Relaxed structures from a DFT study of these cases:
- Si vacancy in HfSi2 (Cmcm)
- Hf vacancy in HfSi2 (Cmcm)
- interstitial Si in HfSi2 (Cmcm)
- Si on Hf's site in HfSi2 (Cmcm)
- interstitial Hf in HfSi2 (Cmcm)
- off-center Hf on Si's site in HfSi2 (Cmcm)

They can include metastable forms and reference structures, such as a clean host or a free molecule. Learned potentials proposed many of the starting structures, and made any amorphous part.

A periodic cell (Hf71Si144), relaxed in r2SCAN:
215
Lattice="-10.9708 0 10.9216 -10.9708 0 -10.9216 0 -14.5954 10.9216" pbc="T T T"
Hf -10.975 -1.542 -8.197
Si -10.972 -3.654 -6.374
Si -12.802 -0.779 -6.374
Si -9.144 -0.779 -6.374
Si -12.8 -3.65 -4.551
Si -9.138 -3.641 -4.552
Hf -14.628 -1.548 -4.552
Hf -10.975 -1.548 -4.55
Si -10.975 -6.537 -4.55
Hf -7.32 -1.541 -4.536
Si -10.975 -8.093 -2.73
Hf -12.802 -5.763 -2.73
Hf -9.146 -5.758 -2.73
Si -14.628 -3.659 -2.73
Si -10.972 -3.658 -2.73
Si -7.316 -3.654 -2.73
Si -16.455 -0.774 -2.73
Si -12.801 -0.774 -2.73
Si -9.149 -0.783 -2.73
Si -5.455 -0.678 -2.73
Si -10.968 -10.946 -0.918
Hf -12.805 -8.87 -0.916
Hf -9.14 -8.841 -0.909
Si -14.628 -6.544 -0.91
Si -10.975 -6.537 -0.911
Si -7.315 -6.518 -0.91
Si -16.455 -3.65 -0.91
Si -12.8 -3.65 -0.91
Si -9.138 -3.641 -0.909
Si -5.486 -3.635 -0.916
Hf -18.281 -1.548 -0.911
Hf -14.628 -1.548 -0.909
Hf -10.975 -1.548 -0.911
Hf -7.32 -1.541 -0.925
Hf -3.657 -1.527 -0.905
Hf -10.978 -13.061 0.901
Si -12.803 -10.951 0.917
Si -9.151 -10.954 0.906
Si -14.628 -8.094 0.909
Si -10.975 -8.081 0.909
Si -7.315 -8.069 0.909
Hf -16.454 -5.756 0.911
Hf -12.801 -5.756 0.911
Hf -9.144 -5.754 0.91
Hf -5.486 -5.752 0.91
Si -18.283 -3.654 0.914
Si -14.628 -3.65 0.919
Si -10.972 -3.654 0.914
Si -7.312 -3.648 0.905
Si -3.657 -3.64 0.893
Si -20.112 -0.779 0.914
Si -16.454 -0.779 0.913
Si -12.802 -0.779 0.913
Si -9.144 -0.779 0.914
Si -5.498 -0.704 0.868
Si -1.815 -0.704 0.868
Si -12.791 -13.827 2.734
Si -9.142 -13.812 2.73
Si -14.628 -10.935 2.731
Si -10.973 -10.945 2.724
Si -7.311 -10.945 2.737
Hf -16.458 -8.838 2.736
Hf -12.797 -8.838 2.736
Hf -9.142 -8.845 2.73
Hf -5.488 -8.838 2.725
Si -18.285 -6.524 2.729
Si -14.628 -6.528 2.727
Si -10.971 -6.524 2.729
Si -7.314 -6.524 2.732
Si -3.657 -6.528 2.734
Si -20.113 -3.643 2.73
Si -16.453 -3.639 2.736
Si -12.802 -3.639 2.736
Si -9.142 -3.643 2.73
Si -5.482 -3.639 2.725
Si -1.832 -3.639 2.725
Hf -18.281 -1.542 2.737
Hf -10.975 -1.542 2.737
Hf -7.31 -1.542 2.724
Hf -3.657 -1.53 2.709
Hf -14.628 -1.53 2.752
Hf -14.628 -13.049 4.547
Si -5.481 -10.951 4.543
Hf -5.483 -5.756 4.55
Hf -1.83 -5.756 4.55
Si -7.312 -3.654 4.547
Si -3.657 -3.65 4.542
Si -9.141 -0.779 4.547
Si -5.483 -0.779 4.547
Hf -10.968 -13.052 4.556
Hf -7.306 -13.061 4.56
Si -9.134 -10.954 4.555
Si -16.459 -10.949 4.555
Si -12.796 -10.949 4.555
Si -18.286 -8.069 4.552
Si -14.628 -8.067 4.554
Si -10.97 -8.069 4.552
Si -7.309 -8.081 4.552
Si -3.657 -8.094 4.552
Hf -20.115 -5.754 4.551
Hf -16.456 -5.752 4.55
Hf -12.799 -5.752 4.55
Hf -9.141 -5.754 4.551
Si -18.283 -3.648 4.556
Si -14.628 -3.64 4.568
Si -10.972 -3.648 4.556
Si -16.469 -0.704 4.593
Si -12.786 -0.704 4.593
Si -16.455 -13.823 6.369
Si -12.8 -13.823 6.369
Si -9.136 -13.83 6.371
Si -5.355 -13.692 6.448
Si -3.657 -11.037 6.42
Si -18.285 -10.941 6.372
Si -14.628 -10.941 6.371
Si -10.971 -10.941 6.372
Si -7.317 -10.946 6.379
Hf -5.479 -8.87 6.377
Hf -1.835 -8.87 6.377
Hf -20.111 -8.841 6.37
Hf -16.457 -8.839 6.372
Hf -12.799 -8.839 6.372
Hf -9.145 -8.841 6.37
Si -18.286 -6.518 6.371
Si -14.628 -6.515 6.371
Si -10.97 -6.518 6.371
Si -7.309 -6.537 6.372
Si -3.657 -6.544 6.371
Si -16.456 -3.635 6.377
Si -12.799 -3.635 6.377
Si -9.147 -3.641 6.37
Si -5.484 -3.65 6.37
Hf -14.628 -1.527 6.365
Hf -10.965 -1.541 6.386
Hf -7.31 -1.548 6.371
Hf -18.289 -13.052 8.191
Hf -14.628 -13.052 8.191
Hf -10.967 -13.052 8.191
Hf -7.313 -13.058 8.191
Si -20.123 -10.953 8.191
Si -16.458 -10.95 8.191
Si -12.798 -10.95 8.191
Si -9.132 -10.953 8.191
Si -5.437 -11.038 8.191
Si -1.877 -11.038 8.191
Si -18.286 -8.067 8.191
Si -14.628 -8.065 8.191
Si -10.97 -8.067 8.191
Si -7.31 -8.093 8.191
Si -3.657 -8.097 8.191
Hf -16.455 -5.752 8.191
Hf -12.8 -5.752 8.191
Hf -9.139 -5.758 8.191
Hf -5.483 -5.763 8.191
Si -10.969 -3.654 8.191
Si -7.312 -3.658 8.191
Si -14.628 -3.641 8.191
Si -9.135 -0.783 8.191
Si -12.83 -0.678 8.191
Si -5.355 -13.692 9.935
Si -1.959 -13.692 9.935
Si -20.119 -13.83 10.012
Si -16.455 -13.823 10.014
Si -12.8 -13.823 10.014
Si -9.136 -13.83 10.012
Si -3.657 -11.037 9.963
Si -18.285 -10.941 10.011
Si -14.628 -10.941 10.012
Si -10.971 -10.941 10.011
Si -7.317 -10.946 10.004
Hf -5.479 -8.87 10.006
Hf -16.457 -8.839 10.01
Hf -12.799 -8.839 10.01
Hf -9.145 -8.841 10.013
Si -14.628 -6.515 10.011
Si -10.97 -6.518 10.011
Si -7.309 -6.537 10.011
Si -12.799 -3.635 10.006
Si -9.147 -3.641 10.012
Hf -10.965 -1.541 9.997
Hf -18.287 -13.052 11.827
Hf -10.968 -13.052 11.827
Hf -7.306 -13.061 11.822
Hf -14.628 -13.049 11.836
Si -9.134 -10.954 11.827
Si -5.481 -10.951 11.839
Si -16.459 -10.949 11.828
Si -12.796 -10.949 11.828
Si -14.628 -8.067 11.829
Si -10.97 -8.069 11.831
Si -7.309 -8.081 11.831
Hf -12.799 -5.752 11.832
Hf -9.141 -5.754 11.831
Si -10.972 -3.648 11.827
Hf -3.657 -13.046 11.859
Si -16.465 -13.827 13.648
Si -12.791 -13.827 13.648
Si -7.311 -10.945 13.646
Hf -12.797 -8.838 13.647
Si -9.142 -13.812 13.652
Si -5.494 -13.827 13.656
Si -14.628 -10.935 13.651
Si -10.973 -10.945 13.658
Hf -9.142 -8.845 13.652
Si -10.971 -6.524 13.653
Hf -14.628 -13.046 15.445
Hf -10.978 -13.061 15.482
Hf -7.316 -13.052 15.478
Si -12.803 -10.951 15.465
Si -9.151 -10.954 15.477
Si -10.975 -8.081 15.473
Si -9.148 -13.83 17.292
Si -10.968 -10.946 17.3
Si -12.93 -13.692 17.369
Hf -10.971 -13.058 19.113

A periodic cell (Hf72Si143), relaxed in r2SCAN:
215
Lattice="-10.9708 0 10.9216 -10.9708 0 -10.9216 0 -14.5954 10.9216" pbc="T T T"
Hf -10.975 -1.543 -8.194
Si -10.972 -3.658 -6.369
Si -12.799 -0.779 -6.369
Si -9.143 -0.778 -6.37
Hf -14.627 -1.548 -4.55
Hf -10.972 -1.548 -4.55
Hf -7.314 -1.545 -4.55
Si -10.974 -6.571 -4.526
Si -12.799 -3.654 -4.548
Si -9.144 -3.65 -4.547
Si -11.017 -8.195 -2.73
Hf -12.799 -5.761 -2.73
Hf -9.135 -5.754 -2.73
Si -14.629 -3.66 -2.73
Si -10.969 -3.66 -2.73
Si -7.313 -3.655 -2.73
Si -16.457 -0.773 -2.73
Si -12.799 -0.778 -2.73
Si -9.142 -0.773 -2.73
Si -5.482 -0.751 -2.73
Si -10.991 -10.944 -0.939
Hf -12.799 -8.832 -0.854
Hf -9.127 -8.834 -0.909
Si -14.625 -6.571 -0.934
Si -10.974 -6.571 -0.934
Si -7.31 -6.521 -0.908
Si -16.454 -3.65 -0.914
Si -12.799 -3.654 -0.913
Si -9.144 -3.65 -0.914
Si -5.483 -3.64 -0.911
Hf -18.285 -1.545 -0.911
Hf -14.627 -1.548 -0.911
Hf -10.972 -1.548 -0.911
Hf -7.314 -1.545 -0.911
Hf -3.652 -1.532 -0.911
Hf -10.965 -13.058 0.925
Si -12.799 -10.961 0.893
Si -9.172 -10.949 0.879
Si -14.635 -8.077 0.916
Si -10.963 -8.077 0.916
Si -7.312 -8.069 0.911
Hf -16.453 -5.758 0.905
Hf -12.799 -5.764 0.903
Hf -9.145 -5.758 0.905
Hf -5.481 -5.752 0.91
Si -18.285 -3.656 0.91
Si -14.626 -3.658 0.908
Si -10.972 -3.658 0.908
Si -7.313 -3.656 0.91
Si -3.654 -3.647 0.907
Si -20.11 -0.775 0.911
Si -16.455 -0.778 0.909
Si -12.799 -0.779 0.908
Si -9.143 -0.778 0.909
Si -5.488 -0.775 0.911
Si -1.828 -0.737 0.894
Si -12.799 -13.82 2.736
Si -9.141 -13.824 2.733
Si -14.63 -10.945 2.734
Si -10.968 -10.945 2.734
Si -7.314 -10.941 2.73
Hf -16.458 -8.84 2.732
Hf -12.799 -8.847 2.728
Hf -9.14 -8.84 2.732
Hf -5.488 -8.84 2.729
Si -18.285 -6.517 2.73
Si -14.627 -6.52 2.729
Si -10.972 -6.52 2.729
Si -7.314 -6.517 2.73
Si -3.656 -6.52 2.732
Si -20.115 -3.646 2.732
Si -16.454 -3.646 2.728
Si -12.799 -3.649 2.727
Si -9.144 -3.646 2.728
Si -5.484 -3.646 2.732
Si -1.828 -3.649 2.734
Hf -18.285 -1.548 2.73
Hf -14.624 -1.543 2.733
Hf -10.975 -1.543 2.733
Hf -7.314 -1.548 2.73
Hf -3.653 -1.543 2.728
Hf -7.316 -13.051 4.549
Si -16.458 -10.95 4.549
Si -9.141 -10.95 4.549
Si -18.282 -8.069 4.549
Si -14.626 -8.072 4.548
Si -10.973 -8.072 4.548
Si -7.316 -8.069 4.549
Si -3.664 -8.077 4.545
Si -16.459 -0.775 4.55
Si -9.139 -0.775 4.55
Hf -14.63 -13.052 4.555
Hf -10.969 -13.052 4.555
Si -12.799 -10.953 4.553
Si -5.456 -10.949 4.582
Hf -20.116 -5.758 4.556
Hf -16.452 -5.752 4.55
Hf -12.799 -5.753 4.551
Hf -9.147 -5.752 4.55
Hf -5.482 -5.758 4.556
Hf -1.828 -5.764 4.558
Si -18.284 -3.656 4.551
Si -7.314 -3.656 4.551
Si -3.655 -3.658 4.553
Si -14.625 -3.647 4.554
Si -10.974 -3.647 4.554
Si -5.484 -0.778 4.552
Si -12.799 -0.737 4.567
Hf -1.828 -8.832 6.315
Si -16.457 -13.822 6.372
Si -12.799 -13.824 6.372
Si -9.141 -13.822 6.372
Si -5.493 -13.814 6.364
Si -18.28 -10.938 6.368
Si -14.626 -10.941 6.373
Si -10.973 -10.941 6.373
Si -7.319 -10.938 6.368
Si -3.637 -10.944 6.399
Hf -20.098 -8.834 6.37
Hf -16.451 -8.836 6.369
Hf -12.799 -8.839 6.37
Hf -9.147 -8.836 6.369
Hf -5.501 -8.834 6.37
Si -3.654 -6.571 6.395
Si -18.28 -6.521 6.369
Si -14.625 -6.521 6.371
Si -10.974 -6.521 6.371
Si -7.318 -6.521 6.369
Si -5.483 -3.65 6.375
Si -16.453 -3.64 6.371
Si -12.799 -3.636 6.37
Si -9.145 -3.64 6.371
Hf -14.623 -1.532 6.372
Hf -10.975 -1.532 6.372
Hf -7.314 -1.545 6.372
Hf -14.628 -13.052 8.191
Hf -10.97 -13.052 8.191
Hf -3.713 -13.063 8.191
Hf -18.282 -13.042 8.191
Hf -7.316 -13.042 8.191
Si -20.131 -10.947 8.191
Si -16.452 -10.947 8.191
Si -12.799 -10.95 8.191
Si -9.146 -10.947 8.191
Si -5.467 -10.947 8.191
Si -3.611 -8.195 8.191
Si -18.28 -8.067 8.191
Si -14.625 -8.068 8.191
Si -10.974 -8.068 8.191
Si -7.319 -8.067 8.191
Hf -16.449 -5.751 8.191
Hf -9.149 -5.751 8.191
Hf -5.492 -5.754 8.191
Hf -12.799 -5.747 8.191
Si -7.315 -3.655 8.191
Si -14.627 -3.644 8.191
Si -10.971 -3.644 8.191
Si -9.146 -0.751 8.191
Si -12.799 -0.728 8.191
Si -20.106 -13.814 10.019
Si -16.457 -13.822 10.011
Si -12.799 -13.824 10.011
Si -9.141 -13.822 10.011
Si -5.493 -13.814 10.019
Si -1.828 -13.72 9.988
Si -18.28 -10.938 10.014
Si -14.626 -10.941 10.01
Si -10.973 -10.941 10.01
Si -7.319 -10.938 10.014
Si -3.637 -10.944 9.983
Hf -16.451 -8.836 10.014
Hf -12.799 -8.839 10.012
Hf -9.147 -8.836 10.014
Hf -5.501 -8.834 10.012
Si -14.625 -6.521 10.012
Si -10.974 -6.521 10.012
Si -7.318 -6.521 10.014
Si -12.799 -3.636 10.012
Si -9.145 -3.64 10.011
Hf -10.975 -1.532 10.011
Hf -18.282 -13.051 11.833
Hf -14.63 -13.052 11.827
Hf -10.969 -13.052 11.827
Hf -7.316 -13.051 11.833
Hf -3.662 -13.058 11.846
Si -12.799 -10.953 11.829
Si -16.458 -10.95 11.834
Si -9.141 -10.95 11.834
Si -5.456 -10.949 11.801
Si -14.626 -8.072 11.835
Si -10.973 -8.072 11.835
Si -7.316 -8.069 11.833
Hf -12.799 -5.753 11.831
Hf -9.147 -5.752 11.832
Si -10.974 -3.647 11.829
Si -16.458 -13.824 13.65
Si -12.799 -13.82 13.646
Si -9.141 -13.824 13.65
Si -14.63 -10.945 13.649
Si -10.968 -10.945 13.649
Si -5.487 -13.824 13.655
Si -7.314 -10.941 13.652
Hf -12.799 -8.847 13.654
Hf -9.14 -8.84 13.65
Si -10.972 -6.52 13.654
Hf -14.633 -13.058 15.458
Hf -10.965 -13.058 15.458
Hf -7.311 -13.051 15.471
Si -12.799 -10.961 15.49
Si -9.172 -10.949 15.503
Si -10.963 -8.077 15.467
Si -9.135 -13.814 17.285
Si -12.799 -13.72 17.316
Si -10.991 -10.944 17.321
Hf -10.915 -13.063 19.113

A periodic cell (Hf72Si143), relaxed in r2SCAN:
215
Lattice="-10.9708 0 10.9216 -10.9708 0 -10.9216 0 -14.5954 10.9216" pbc="T T T"
Hf -10.997 -1.527 -8.217
Si -10.973 -3.644 -6.381
Si -12.799 -0.774 -6.362
Si -9.154 -0.778 -6.383
Si -12.799 -3.645 -4.552
Si -9.144 -3.642 -4.552
Hf -14.626 -1.543 -4.553
Hf -10.972 -1.543 -4.553
Hf -7.319 -1.54 -4.556
Si -10.971 -6.528 -4.55
Si -10.972 -8.085 -2.731
Hf -12.799 -5.757 -2.729
Hf -9.143 -5.754 -2.73
Si -14.627 -3.654 -2.731
Si -10.971 -3.654 -2.731
Si -7.312 -3.65 -2.73
Si -16.454 -0.773 -2.73
Si -12.799 -0.775 -2.727
Si -9.145 -0.773 -2.73
Si -5.492 -0.776 -2.74
Si -10.998 -10.99 -0.91
Hf -12.799 -8.851 -0.91
Hf -9.142 -8.849 -0.91
Si -14.628 -6.533 -0.91
Si -10.971 -6.533 -0.91
Si -7.315 -6.524 -0.91
Si -16.459 -3.643 -0.91
Si -12.799 -3.647 -0.91
Si -9.14 -3.643 -0.91
Si -5.48 -3.638 -0.91
Hf -18.283 -1.538 -0.91
Hf -14.627 -1.544 -0.91
Hf -10.972 -1.544 -0.91
Hf -7.316 -1.538 -0.91
Hf -3.682 -1.55 -0.91
Si -1.828 -0.492 0.708
Hf -10.956 -13.061 0.94
Si -12.799 -10.981 0.903
Si -9.151 -10.961 0.91
Si -14.627 -8.085 0.91
Si -10.972 -8.085 0.91
Si -7.316 -8.073 0.909
Hf -16.455 -5.754 0.91
Hf -12.799 -5.757 0.908
Hf -9.143 -5.754 0.91
Hf -5.486 -5.75 0.912
Si -14.627 -3.654 0.911
Si -10.971 -3.654 0.911
Si -18.286 -3.65 0.909
Si -7.312 -3.65 0.909
Si -3.646 -3.643 0.906
Si -20.107 -0.776 0.92
Si -16.454 -0.773 0.91
Si -12.799 -0.775 0.907
Si -9.145 -0.773 0.91
Si -5.492 -0.776 0.92
Si -12.799 -13.865 2.719
Si -9.142 -13.806 2.732
Si -14.625 -10.947 2.725
Si -10.973 -10.947 2.725
Si -7.315 -10.946 2.729
Hf -16.456 -8.843 2.732
Hf -12.799 -8.84 2.734
Hf -9.142 -8.843 2.732
Hf -5.486 -8.843 2.729
Si -18.285 -6.523 2.73
Si -14.627 -6.528 2.73
Si -10.971 -6.528 2.73
Si -7.314 -6.523 2.73
Si -3.657 -6.519 2.731
Si -20.12 -3.635 2.728
Si -16.454 -3.642 2.732
Si -12.799 -3.645 2.731
Si -9.144 -3.642 2.732
Si -5.478 -3.635 2.728
Si -1.828 -3.637 2.719
Hf -18.28 -1.54 2.736
Hf -14.626 -1.543 2.733
Hf -10.972 -1.543 2.733
Hf -7.319 -1.54 2.736
Hf -3.631 -1.527 2.705
Hf -14.62 -13.053 4.547
Hf -10.979 -13.053 4.547
Si -5.484 -10.952 4.55
Si -3.657 -8.072 4.549
Si -3.655 -3.644 4.54
Si -12.799 -0.774 4.541
Si -5.474 -0.778 4.539
Hf -7.314 -13.053 4.551
Si -16.455 -10.952 4.552
Si -12.799 -10.951 4.55
Si -9.143 -10.952 4.552
Si -18.285 -8.07 4.551
Si -14.628 -8.072 4.553
Si -10.971 -8.072 4.553
Si -7.314 -8.07 4.551
Hf -20.114 -5.751 4.551
Hf -16.455 -5.751 4.551
Hf -12.799 -5.751 4.55
Hf -9.143 -5.751 4.551
Hf -5.485 -5.751 4.551
Hf -1.828 -5.751 4.551
Si -18.285 -3.65 4.551
Si -14.625 -3.644 4.561
Si -10.973 -3.644 4.561
Si -7.314 -3.65 4.551
Si -16.445 -0.778 4.563
Si -9.154 -0.778 4.563
Si -16.456 -13.824 6.369
Si -12.799 -13.823 6.377
Si -9.143 -13.824 6.369
Si -5.486 -13.806 6.37
Si -18.286 -10.946 6.372
Si -14.627 -10.943 6.37
Si -10.972 -10.943 6.37
Si -7.312 -10.946 6.372
Si -3.655 -10.947 6.377
Hf -20.113 -8.843 6.369
Hf -16.457 -8.843 6.372
Hf -12.799 -8.841 6.373
Hf -9.141 -8.843 6.372
Hf -5.485 -8.843 6.369
Hf -1.828 -8.84 6.367
Si -18.285 -6.523 6.371
Si -14.628 -6.519 6.371
Si -10.97 -6.519 6.371
Si -7.314 -6.523 6.371
Si -3.656 -6.528 6.372
Si -16.449 -3.635 6.373
Si -12.799 -3.637 6.383
Si -9.15 -3.635 6.373
Si -5.484 -3.642 6.37
Hf -14.602 -1.527 6.396
Hf -10.997 -1.527 6.396
Hf -7.309 -1.54 6.366
Hf -18.289 -13.058 8.195
Hf -14.628 -13.054 8.189
Hf -10.97 -13.054 8.189
Hf -7.309 -13.058 8.195
Hf -3.672 -13.061 8.161
Si -20.122 -10.961 8.191
Si -16.46 -10.954 8.192
Si -12.799 -10.952 8.192
Si -9.138 -10.954 8.192
Si -5.477 -10.961 8.191
Si -1.828 -10.981 8.198
Si -18.286 -8.073 8.192
Si -14.629 -8.068 8.192
Si -10.969 -8.068 8.192
Si -7.312 -8.073 8.192
Si -3.656 -8.085 8.191
Hf -16.457 -5.75 8.19
Hf -12.799 -5.759 8.191
Hf -9.141 -5.75 8.19
Hf -5.484 -5.754 8.191
Si -14.616 -3.643 8.195
Si -10.982 -3.643 8.195
Si -7.315 -3.65 8.192
Si -9.136 -0.776 8.182
Si -12.799 -0.492 8.393
Si -20.154 -13.833 10.012
Si -16.457 -13.823 10.012
Si -12.799 -13.821 10.012
Si -9.141 -13.823 10.012
Si -5.445 -13.833 10.012
Si -3.63 -10.99 10.012
Si -18.288 -10.945 10.012
Si -14.629 -10.943 10.012
Si -10.969 -10.943 10.012
Si -7.31 -10.945 10.012
Hf -16.457 -8.843 10.012
Hf -12.799 -8.841 10.012
Hf -9.142 -8.843 10.012
Hf -5.485 -8.849 10.012
Si -14.63 -6.515 10.012
Si -10.969 -6.515 10.012
Si -7.313 -6.524 10.012
Si -12.799 -3.636 10.012
Si -9.148 -3.638 10.012
Hf -10.946 -1.55 10.012
Hf -18.289 -13.058 11.828
Hf -14.628 -13.054 11.834
Hf -10.97 -13.054 11.834
Hf -7.309 -13.058 11.828
Si -16.46 -10.954 11.831
Si -12.799 -10.952 11.831
Si -9.138 -10.954 11.831
Si -5.477 -10.961 11.832
Si -14.629 -8.068 11.831
Si -10.969 -8.068 11.831
Si -7.312 -8.073 11.831
Hf -12.799 -5.759 11.832
Hf -9.141 -5.75 11.833
Si -10.982 -3.643 11.828
Hf -3.672 -13.061 11.862
Si -12.799 -13.823 13.646
Hf -12.799 -8.841 13.65
Si -16.456 -13.824 13.654
Si -9.143 -13.824 13.654
Si -5.486 -13.806 13.653
Si -14.627 -10.943 13.653
Si -10.972 -10.943 13.653
Si -7.312 -10.946 13.651
Hf -9.141 -8.843 13.651
Si -10.97 -6.519 13.652
Hf -14.62 -13.053 15.476
Hf -10.979 -13.053 15.476
Hf -7.314 -13.053 15.472
Si -12.799 -10.951 15.473
Si -9.143 -10.952 15.471
Si -10.971 -8.072 15.47
Si -12.799 -13.865 17.304
Si -9.142 -13.806 17.291
Si -10.973 -10.947 17.298
Hf -10.956 -13.061 19.083

A periodic cell (Hf73Si143), relaxed in r2SCAN:
216
Lattice="-10.9708 0 10.9216 -10.9708 0 -10.9216 0 -14.5954 10.9216" pbc="T T T"
Hf -10.977 -1.548 -8.19
Si -10.974 -3.661 -6.368
Si -12.799 -0.783 -6.364
Si -9.145 -0.784 -6.369
Hf -7.318 -1.545 -4.55
Si -10.962 -6.564 -4.525
Si -12.799 -3.657 -4.548
Si -9.143 -3.648 -4.548
Hf -14.626 -1.551 -4.549
Hf -10.973 -1.551 -4.549
Si -11.039 -8.204 -2.73
Hf -12.799 -5.767 -2.73
Hf -9.131 -5.753 -2.73
Si -14.629 -3.66 -2.73
Si -10.969 -3.66 -2.73
Si -7.314 -3.652 -2.73
Si -16.455 -0.774 -2.73
Si -12.799 -0.779 -2.73
Si -9.143 -0.774 -2.73
Si -5.481 -0.748 -2.73
Hf -9.119 -8.831 -0.904
Si -14.637 -6.564 -0.936
Si -10.962 -6.564 -0.936
Si -7.307 -6.514 -0.909
Si -12.799 -3.657 -0.913
Si -16.456 -3.648 -0.913
Si -9.143 -3.648 -0.913
Si -5.481 -3.637 -0.911
Hf -14.626 -1.551 -0.912
Hf -10.973 -1.551 -0.912
Hf -18.281 -1.545 -0.911
Hf -7.318 -1.545 -0.911
Hf -3.651 -1.534 -0.909
Si -10.911 -10.951 -0.838
Hf -12.799 -8.766 -0.763
Hf -10.957 -13.064 0.942
Si -12.799 -10.963 0.943
Si -9.131 -10.949 0.922
Si -14.665 -8.057 0.946
Si -10.934 -8.057 0.946
Si -7.312 -8.062 0.909
Hf -16.459 -5.752 0.907
Hf -12.799 -5.777 0.903
Hf -9.139 -5.752 0.907
Hf -5.484 -5.749 0.907
Si -18.286 -3.653 0.909
Si -14.625 -3.661 0.907
Si -10.974 -3.661 0.907
Si -7.313 -3.653 0.909
Si -3.654 -3.646 0.906
Si -20.11 -0.786 0.912
Si -16.453 -0.784 0.908
Si -12.799 -0.783 0.903
Si -9.145 -0.784 0.908
Si -5.489 -0.786 0.912
Si -1.828 -0.736 0.894
Si -12.799 -13.827 2.743
Si -9.141 -13.833 2.736
Si -7.314 -10.945 2.73
Hf -16.466 -8.838 2.742
Hf -12.799 -8.843 2.748
Hf -9.132 -8.838 2.742
Hf -5.495 -8.838 2.719
Si -18.285 -6.513 2.73
Si -14.631 -6.503 2.74
Si -10.968 -6.503 2.74
Si -7.314 -6.513 2.73
Si -3.66 -6.503 2.72
Si -20.114 -3.645 2.731
Si -16.455 -3.645 2.73
Si -12.799 -3.649 2.728
Si -9.143 -3.645 2.73
Si -5.484 -3.645 2.731
Si -1.828 -3.649 2.733
Hf -18.285 -1.548 2.73
Hf -14.621 -1.548 2.729
Hf -10.977 -1.548 2.729
Hf -7.314 -1.548 2.73
Hf -3.65 -1.548 2.732
Si -14.635 -10.943 2.752
Si -10.964 -10.943 2.752
Hf -7.32 -13.054 4.546
Si -5.497 -10.949 4.539
Si -3.694 -8.057 4.515
Si -16.459 -0.786 4.548
Si -9.139 -0.786 4.548
Hf -14.63 -13.055 4.56
Hf -10.968 -13.055 4.56
Si -16.454 -10.951 4.556
Si -12.799 -10.954 4.564
Si -9.144 -10.951 4.556
Si -18.283 -8.062 4.551
Si -14.629 -8.067 4.553
Si -10.969 -8.067 4.553
Si -7.316 -8.062 4.551
Hf -20.11 -5.752 4.554
Hf -5.489 -5.752 4.554
Hf -1.828 -5.777 4.558
Hf -16.455 -5.749 4.554
Hf -12.799 -5.75 4.556
Hf -9.144 -5.749 4.554
Si -18.284 -3.653 4.552
Si -7.315 -3.653 4.552
Si -3.654 -3.661 4.554
Si -14.625 -3.646 4.555
Si -10.973 -3.646 4.555
Si -5.482 -0.784 4.553
Si -12.799 -0.736 4.566
Hf -1.828 -8.766 6.224
Si -5.508 -13.82 6.348
Si -3.717 -10.951 6.299
Si -16.454 -13.825 6.371
Si -12.799 -13.825 6.374
Si -9.144 -13.825 6.371
Si -18.268 -10.939 6.368
Si -14.622 -10.941 6.376
Si -10.976 -10.941 6.376
Si -7.33 -10.939 6.368
Hf -20.09 -8.831 6.365
Hf -16.452 -8.835 6.37
Hf -12.799 -8.836 6.373
Hf -9.147 -8.835 6.37
Hf -5.508 -8.831 6.365
Si -3.666 -6.564 6.397
Si -18.278 -6.514 6.37
Si -14.627 -6.519 6.373
Si -10.972 -6.519 6.373
Si -7.321 -6.514 6.37
Si -16.452 -3.637 6.372
Si -12.799 -3.638 6.371
Si -9.147 -3.637 6.372
Si -5.485 -3.648 6.373
Hf -14.621 -1.534 6.37
Hf -10.977 -1.534 6.37
Hf -7.31 -1.545 6.372
Hf -14.626 -13.053 8.191
Hf -10.972 -13.053 8.191
Hf -3.741 -13.087 8.191
Hf -18.273 -13.045 8.191
Hf -7.326 -13.045 8.191
Si -20.092 -10.937 8.191
Si -16.444 -10.946 8.191
Si -12.799 -10.949 8.191
Si -9.155 -10.946 8.191
Si -5.506 -10.937 8.191
Hf -1.828 -10.843 8.191
Si -3.589 -8.204 8.191
Si -18.277 -8.061 8.191
Si -14.626 -8.069 8.191
Si -10.972 -8.069 8.191
Si -7.322 -8.061 8.191
Hf -5.496 -5.753 8.191
Hf -16.45 -5.747 8.191
Hf -12.799 -5.747 8.191
Hf -9.148 -5.747 8.191
Si -7.314 -3.652 8.191
Si -14.625 -3.643 8.191
Si -10.974 -3.643 8.191
Si -12.799 -0.73 8.191
Si -9.146 -0.748 8.191
Si -20.09 -13.82 10.035
Si -16.454 -13.825 10.011
Si -12.799 -13.825 10.009
Si -9.144 -13.825 10.011
Si -5.508 -13.82 10.035
Si -1.828 -13.699 9.982
Si -18.268 -10.939 10.015
Si -14.622 -10.941 10.006
Si -10.976 -10.941 10.006
Si -7.33 -10.939 10.015
Hf -16.452 -8.835 10.012
Hf -12.799 -8.836 10.01
Hf -9.147 -8.835 10.012
Hf -5.508 -8.831 10.017
Si -14.627 -6.519 10.009
Si -10.972 -6.519 10.009
Si -7.321 -6.514 10.013
Si -12.799 -3.638 10.011
Si -9.147 -3.637 10.011
Hf -10.977 -1.534 10.013
Si -3.717 -10.951 10.083
Hf -18.278 -13.054 11.836
Hf -14.63 -13.055 11.823
Hf -10.968 -13.055 11.823
Hf -7.32 -13.054 11.836
Si -16.454 -10.951 11.827
Si -12.799 -10.954 11.818
Si -9.144 -10.951 11.827
Si -5.497 -10.949 11.844
Si -14.629 -8.067 11.829
Si -10.969 -8.067 11.829
Si -7.316 -8.062 11.831
Hf -12.799 -5.75 11.826
Hf -9.144 -5.749 11.829
Si -10.973 -3.646 11.828
Hf -3.671 -13.064 11.863
Si -16.458 -13.833 13.647
Si -12.799 -13.827 13.64
Si -9.141 -13.833 13.647
Si -14.635 -10.943 13.63
Si -10.964 -10.943 13.63
Hf -12.799 -8.843 13.635
Hf -9.132 -8.838 13.64
Si -10.968 -6.503 13.642
Si -5.487 -13.833 13.657
Si -7.314 -10.945 13.652
Hf -14.642 -13.064 15.441
Hf -10.957 -13.064 15.441
Si -12.799 -10.963 15.44
Si -10.934 -8.057 15.437
Hf -7.308 -13.054 15.468
Si -9.131 -10.949 15.46
Si -10.911 -10.951 17.221
Si -9.12 -13.82 17.269
Si -12.799 -13.699 17.322
Hf -10.887 -13.087 19.113
